Relaxed crystal structures

Li4U3Bi4 (P-3m1), relaxed in PBE:
{"group": "P-3m1", "cell": {"a": 4.913, "c": 13.814}, "sites": [["U", "1a", 0, 0, 0], ["U", "2c", 0, 0, 0.2478], ["Bi", "2d", "1/3", "2/3", 0.1204], ["Bi", "2d", "1/3", "2/3", 0.6398], ["Li", "2d", "1/3", "2/3", 0.8706], ["Li", "2d", "1/3", "2/3", 0.4248]]}
